Relaxed point defects in Sc3SbTe2 (Immm)

Each is one defect in a periodic cell, named by the atoms that it adds and removes. Nearby atoms may have rearranged, and its site needn't be the most stable one. Unless it was free, the lattice is the bulk crystal's, which may come from another functional.

One interstitial P atom (PSb12Sc36Te24), relaxed in r2SCAN+rVV10 with the lattice free:
73
Lattice="0 -11.736 0 -12.4766 5.868 0 0 -5.868 -12.597" pbc="T T T"
Sb -4.211 -8.784 -12.574
Sb -8.286 -2.916 -12.574
Sb -0.01 -8.767 -12.54
Sc -2.134 -14.65 -10.727
Sc -10.362 -8.782 -10.727
Sc -6.272 -8.826 -10.604
Sc -2.137 -8.8 -10.6
Sc -6.224 -2.958 -10.604
Sc -10.36 -2.932 -10.6
Te -6.23 -11.758 -10.483
Te -10.398 -11.721 -10.49
Te -2.1 -11.717 -10.508
Te -6.267 -5.89 -10.483
Te -2.099 -5.853 -10.49
Te -10.397 -5.849 -10.508
Te -0.01 -14.501 -8.782
Te -0.01 -8.778 -8.451
Te -8.354 -8.808 -8.442
Te -4.196 -8.816 -8.436
Te -8.3 -2.948 -8.436
Te -4.143 -2.94 -8.442
Sc -4.148 -11.728 -8.318
Sc -0.01 -11.682 -8.316
Sc -8.348 -5.86 -8.318
Sc -4.23 -5.882 -8.333
Sc -0.01 -5.839 -8.316
Sc -8.266 -0.014 -8.333
Sb -2.079 -11.8 -6.312
Sc -10.453 -8.877 -6.312
Sc -2.088 -8.899 -6.312
Sc -6.262 -8.843 -6.312
Sb -2.289 -6.068 -6.312
Sb -10.417 -5.932 -6.312
Sb -6.283 -5.901 -6.312
P -0.01 -4.42 -6.312
Sc -10.409 -3.031 -6.312
Sc -6.235 -2.975 -6.312
Sc -2.043 -3.009 -6.312
Sb -10.208 -0.2 -6.312
Sb -6.214 -0.033 -6.312
Sc -4.148 -11.728 -4.307
Sc -0.01 -11.682 -4.309
Sc -8.348 -5.86 -4.307
Sc -4.23 -5.882 -4.292
Sc -0.01 -5.839 -4.309
Sc -8.266 -0.014 -4.292
Te -8.354 -8.808 -4.183
Te -4.196 -8.816 -4.189
Te -0.01 -8.778 -4.173
Te -8.3 -2.948 -4.189
Te -4.143 -2.94 -4.183
Te -0.01 -2.765 -3.842
Te -2.1 -11.717 -2.116
Te -6.267 -5.89 -2.141
Te -2.099 -5.853 -2.135
Te -10.397 -5.849 -2.116
Te -10.398 0.015 -2.135
Te -6.23 -0.022 -2.141
Sc -6.272 -8.826 -2.021
Sc -2.137 -8.8 -2.024
Sc -6.224 -2.958 -2.021
Sc -10.36 -2.932 -2.024
Sc -2.134 -2.914 -1.897
Sc -10.362 2.954 -1.897
Sb -4.211 -8.784 -0.051
Sb -0.01 -8.767 -0.085
Sb -8.286 -2.916 -0.051
Sc -0.01 -11.694 -0.017
Sc -8.311 -5.85 -0.009
Sc -4.185 -5.85 -0.019
Sc -0.01 -5.826 -0.011
Sc -8.311 0.018 -0.019
Sc -4.185 0.018 -0.009
